Relaxed structures from a DFT study of CH2C(CH2)CHO adsorbed on Ru(0001)

They can include metastable forms and reference structures, such as a clean host or a free molecule. Learned potentials proposed many of the starting structures, and made any amorphous part.

A slab (C4H5ORu64), relaxed in rev-vdW-DF2 with the first 32 atoms held:
74
Lattice="10.8425 0 0 -5.4212 9.3898 0 0 0 22.5" pbc="T T F"
Ru 0 1.565 6
Ru 2.711 1.565 6
Ru 5.421 1.565 6
Ru 8.132 1.565 6
Ru -1.355 3.912 6
Ru 1.355 3.912 6
Ru 4.066 3.912 6
Ru 6.777 3.912 6
Ru -2.711 6.26 6
Ru 0 6.26 6
Ru 2.711 6.26 6
Ru 5.421 6.26 6
Ru -4.066 8.607 6
Ru -1.355 8.607 6
Ru 1.355 8.607 6
Ru 4.066 8.607 6
Ru 1.355 0.783 8.138
Ru 4.066 0.783 8.138
Ru 6.777 0.783 8.138
Ru 9.487 0.783 8.138
Ru 0 3.13 8.138
Ru 2.711 3.13 8.138
Ru 5.421 3.13 8.138
Ru 8.132 3.13 8.138
Ru -1.355 5.477 8.138
Ru 1.355 5.477 8.138
Ru 4.066 5.477 8.138
Ru 6.777 5.477 8.138
Ru -2.711 7.825 8.138
Ru 0 7.825 8.138
Ru 2.711 7.825 8.138
Ru 5.421 7.825 8.138
Ru -2.725 6.272 10.241
Ru 0.016 6.263 10.233
Ru 0.007 1.568 10.299
Ru 2.712 1.558 10.276
Ru 5.425 1.557 10.267
Ru 8.136 1.563 10.275
Ru -1.35 3.894 10.255
Ru 1.365 3.912 10.272
Ru 4.07 3.912 10.27
Ru 6.782 3.909 10.27
Ru 2.718 6.257 10.273
Ru 5.418 6.255 10.272
Ru -4.059 8.609 10.271
Ru -1.357 8.603 10.256
Ru 1.361 8.601 10.271
Ru 4.072 8.604 10.284
Ru 1.363 0.785 12.338
Ru 4.066 0.806 12.326
Ru 6.79 0.799 12.328
Ru 9.48 0.769 12.334
Ru 2.749 3.099 12.335
Ru 5.424 3.121 12.336
Ru 8.109 3.106 12.322
Ru -1.383 5.456 12.269
Ru 4.068 5.475 12.333
Ru 6.744 5.451 12.322
Ru 2.748 7.836 12.331
Ru 5.415 7.817 12.333
Ru 0.041 3.149 12.38
Ru 1.349 5.421 12.363
Ru -2.703 7.805 12.399
Ru 0.039 7.831 12.352
O 0.338 4.763 14.154
C -0.895 5.357 14.33
C -1.032 6.811 14.44
C -2.375 7.391 14.525
C 0.131 7.661 14.505
H 1.058 7.185 14.841
H -1.602 4.75 14.915
H -3.152 6.694 14.867
H -0.038 8.65 14.944
H -2.421 8.349 15.057

A slab (C4H5ORu64), relaxed in rev-vdW-DF2 with the first 32 atoms held:
74
Lattice="10.8425 0 0 -5.4212 9.3898 0 0 0 22.5" pbc="T T F"
Ru 0 1.565 6
Ru 2.711 1.565 6
Ru 5.421 1.565 6
Ru 8.132 1.565 6
Ru -1.355 3.912 6
Ru 1.355 3.912 6
Ru 4.066 3.912 6
Ru 6.777 3.912 6
Ru -2.711 6.26 6
Ru 0 6.26 6
Ru 2.711 6.26 6
Ru 5.421 6.26 6
Ru -4.066 8.607 6
Ru -1.355 8.607 6
Ru 1.355 8.607 6
Ru 4.066 8.607 6
Ru 1.355 0.783 8.138
Ru 4.066 0.783 8.138
Ru 6.777 0.783 8.138
Ru 9.487 0.783 8.138
Ru 0 3.13 8.138
Ru 2.711 3.13 8.138
Ru 5.421 3.13 8.138
Ru 8.132 3.13 8.138
Ru -1.355 5.477 8.138
Ru 1.355 5.477 8.138
Ru 4.066 5.477 8.138
Ru 6.777 5.477 8.138
Ru -2.711 7.825 8.138
Ru 0 7.825 8.138
Ru 2.711 7.825 8.138
Ru 5.421 7.825 8.138
Ru 0 6.233 10.241
Ru -1.361 8.612 10.234
Ru 0.006 1.562 10.284
Ru 2.716 1.563 10.271
Ru 5.423 1.564 10.271
Ru 8.133 1.559 10.299
Ru -1.354 3.906 10.271
Ru 1.367 3.901 10.274
Ru 4.071 3.907 10.271
Ru 6.788 3.906 10.276
Ru -2.699 6.251 10.257
Ru 2.716 6.255 10.27
Ru 5.431 6.256 10.268
Ru -4.057 8.605 10.272
Ru 1.375 8.611 10.254
Ru 4.072 8.6 10.278
Ru 1.331 0.804 12.33
Ru 9.508 0.773 12.333
Ru 0.014 3.125 12.332
Ru 2.712 3.129 12.333
Ru 8.127 3.13 12.341
Ru 5.435 3.177 12.335
Ru 1.393 5.455 12.322
Ru 4.072 5.482 12.337
Ru 6.76 5.459 12.324
Ru 0.034 7.807 12.268
Ru 2.743 7.812 12.323
Ru 5.404 7.824 12.328
Ru 4.123 0.8 12.363
Ru 6.746 0.803 12.376
Ru -1.337 5.487 12.396
Ru -2.732 7.849 12.351
O 5.188 0.257 14.157
C -0.129 8.28 14.327
C -1.319 7.432 14.438
C -1.147 5.979 14.523
C -2.637 8.012 14.505
H -2.689 9.054 14.838
H -0.154 5.657 14.866
H -3.408 7.37 14.942
H 0.748 7.973 14.915
H -1.954 5.459 15.054

A slab (C4H5ORu64), relaxed in rev-vdW-DF2 with the first 32 atoms held:
74
Lattice="10.8425 0 0 -5.4212 9.3898 0 0 0 22.5" pbc="T T F"
Ru 0 1.565 6
Ru 2.711 1.565 6
Ru 5.421 1.565 6
Ru 8.132 1.565 6
Ru -1.355 3.912 6
Ru 1.355 3.912 6
Ru 4.066 3.912 6
Ru 6.777 3.912 6
Ru -2.711 6.26 6
Ru 0 6.26 6
Ru 2.711 6.26 6
Ru 5.421 6.26 6
Ru -4.066 8.607 6
Ru -1.355 8.607 6
Ru 1.355 8.607 6
Ru 4.066 8.607 6
Ru 1.355 0.783 8.138
Ru 4.066 0.783 8.138
Ru 6.777 0.783 8.138
Ru 9.487 0.783 8.138
Ru 0 3.13 8.138
Ru 2.711 3.13 8.138
Ru 5.421 3.13 8.138
Ru 8.132 3.13 8.138
Ru -1.355 5.477 8.138
Ru 1.355 5.477 8.138
Ru 4.066 5.477 8.138
Ru 6.777 5.477 8.138
Ru -2.711 7.825 8.138
Ru 0 7.825 8.138
Ru 2.711 7.825 8.138
Ru 5.421 7.825 8.138
Ru 1.362 8.604 10.249
Ru 0.008 1.558 10.277
Ru 2.716 1.56 10.278
Ru 5.434 1.555 10.271
Ru 8.132 1.56 10.264
Ru -1.349 3.904 10.272
Ru 1.365 3.907 10.256
Ru 4.074 3.906 10.27
Ru 6.782 3.907 10.263
Ru -2.705 6.252 10.266
Ru 0.015 6.258 10.269
Ru 2.715 6.251 10.273
Ru 5.426 6.253 10.267
Ru -4.059 8.596 10.28
Ru -1.349 8.604 10.258
Ru 4.083 8.611 10.266
Ru 1.36 0.772 12.333
Ru 4.038 0.809 12.32
Ru 9.527 0.813 12.323
Ru -0.001 3.112 12.321
Ru 2.722 3.126 12.323
Ru 5.421 3.138 12.327
Ru 8.136 3.136 12.325
Ru -1.385 5.425 12.311
Ru 4.089 5.456 12.326
Ru 6.768 5.468 12.331
Ru -2.719 7.83 12.323
Ru 5.432 7.822 12.323
Ru 6.789 0.788 12.378
Ru 1.342 5.463 12.39
Ru -0.044 7.781 12.432
Ru 2.775 7.809 12.352
C 1.558 8.385 14.175
H 2.683 8.017 14.252
O 6.779 0.271 14.397
C 1.066 5.931 14.502
C 0.599 7.33 14.497
C -0.769 7.73 14.579
H -1.507 6.983 14.886
H -0.983 8.752 14.902
H 0.339 5.243 14.953
H 2.058 5.798 14.956

A slab (C4H5ORu64), relaxed in rev-vdW-DF2 with the first 32 atoms held:
74
Lattice="10.8425 0 0 -5.4212 9.3898 0 0 0 22.5" pbc="T T F"
Ru 0 1.565 6
Ru 2.711 1.565 6
Ru 5.421 1.565 6
Ru 8.132 1.565 6
Ru -1.355 3.912 6
Ru 1.355 3.912 6
Ru 4.066 3.912 6
Ru 6.777 3.912 6
Ru -2.711 6.26 6
Ru 0 6.26 6
Ru 2.711 6.26 6
Ru 5.421 6.26 6
Ru -4.066 8.607 6
Ru -1.355 8.607 6
Ru 1.355 8.607 6
Ru 4.066 8.607 6
Ru 1.355 0.783 8.138
Ru 4.066 0.783 8.138
Ru 6.777 0.783 8.138
Ru 9.487 0.783 8.138
Ru 0 3.13 8.138
Ru 2.711 3.13 8.138
Ru 5.421 3.13 8.138
Ru 8.132 3.13 8.138
Ru -1.355 5.477 8.138
Ru 1.355 5.477 8.138
Ru 4.066 5.477 8.138
Ru 6.777 5.477 8.138
Ru -2.711 7.825 8.138
Ru 0 7.825 8.138
Ru 2.711 7.825 8.138
Ru 5.421 7.825 8.138
Ru 0.011 6.239 10.248
Ru 0.006 1.559 10.281
Ru 2.723 1.561 10.281
Ru 5.431 1.558 10.266
Ru 8.144 1.566 10.277
Ru -1.349 3.907 10.267
Ru 1.363 3.909 10.28
Ru 4.072 3.906 10.262
Ru 6.783 3.905 10.271
Ru -2.699 6.26 10.278
Ru 2.713 6.254 10.271
Ru 5.43 6.259 10.266
Ru -4.061 8.603 10.269
Ru -1.361 8.614 10.26
Ru 1.376 8.614 10.258
Ru 4.076 8.6 10.282
Ru 1.335 0.794 12.327
Ru 6.828 0.818 12.334
Ru 9.494 0.785 12.335
Ru 0.005 3.107 12.33
Ru 5.428 3.147 12.323
Ru 8.138 3.134 12.329
Ru 2.705 3.153 12.327
Ru 4.088 5.462 12.328
Ru 6.745 5.454 12.327
Ru 0.034 7.822 12.318
Ru 2.749 7.806 12.346
Ru 5.426 7.82 12.33
Ru 4.052 0.795 12.374
Ru -1.402 5.478 12.361
Ru 1.391 5.468 12.355
Ru -2.724 7.756 12.365
C -1.444 6.987 14.243
C 1.102 7.037 14.24
O 4.14 0.497 14.433
C -0.183 7.723 14.402
C -0.188 9.174 14.378
H 6.206 0.296 14.597
H -1.426 5.947 14.631
H 1.116 5.976 14.571
H -2.336 7.508 14.649
H 1.984 7.578 14.63

A slab (C4H5ORu64), relaxed in rev-vdW-DF2 with the first 32 atoms held:
74
Lattice="10.8425 0 0 -5.4212 9.3898 0 0 0 22.5" pbc="T T F"
Ru 0 1.565 6
Ru 2.711 1.565 6
Ru 5.421 1.565 6
Ru 8.132 1.565 6
Ru -1.355 3.912 6
Ru 1.355 3.912 6
Ru 4.066 3.912 6
Ru 6.777 3.912 6
Ru -2.711 6.26 6
Ru 0 6.26 6
Ru 2.711 6.26 6
Ru 5.421 6.26 6
Ru -4.066 8.607 6
Ru -1.355 8.607 6
Ru 1.355 8.607 6
Ru 4.066 8.607 6
Ru 1.355 0.783 8.138
Ru 4.066 0.783 8.138
Ru 6.777 0.783 8.138
Ru 9.487 0.783 8.138
Ru 0 3.13 8.138
Ru 2.711 3.13 8.138
Ru 5.421 3.13 8.138
Ru 8.132 3.13 8.138
Ru -1.355 5.477 8.138
Ru 1.355 5.477 8.138
Ru 4.066 5.477 8.138
Ru 6.777 5.477 8.138
Ru -2.711 7.825 8.138
Ru 0 7.825 8.138
Ru 2.711 7.825 8.138
Ru 5.421 7.825 8.138
Ru 5.425 1.554 10.247
Ru 0.001 1.563 10.269
Ru 2.71 1.558 10.257
Ru 8.136 1.55 10.28
Ru -1.342 3.907 10.278
Ru 1.365 3.91 10.258
Ru 4.074 3.9 10.277
Ru 6.788 3.917 10.266
Ru -2.705 6.255 10.276
Ru 0.011 6.256 10.272
Ru 2.719 6.255 10.267
Ru 5.428 6.255 10.271
Ru -4.062 8.602 10.266
Ru -1.348 8.604 10.261
Ru 1.361 8.612 10.28
Ru 4.072 8.603 10.264
Ru 9.495 0.773 12.327
Ru -0.003 3.134 12.324
Ru 5.47 3.131 12.339
Ru 8.188 3.15 12.315
Ru -1.337 5.479 12.327
Ru 1.357 5.488 12.324
Ru 4.077 5.502 12.325
Ru 6.781 5.484 12.323
Ru -2.715 7.777 12.323
Ru 0.013 7.777 12.323
Ru 2.719 7.817 12.333
Ru 5.402 7.809 12.331
Ru 1.319 0.751 12.357
Ru 6.776 0.833 12.369
Ru 2.74 3.16 12.37
Ru 4.01 0.719 12.452
O 6.026 2 14.134
C 2.693 0.45 14.277
H 1.61 0.732 14.431
C 5.005 1.133 14.374
C 3.621 1.558 14.464
C 3.155 2.938 14.489
H -2.512 8.883 14.773
H 5.297 0.215 14.905
H 3.892 3.657 14.865
H 2.178 3.063 14.974
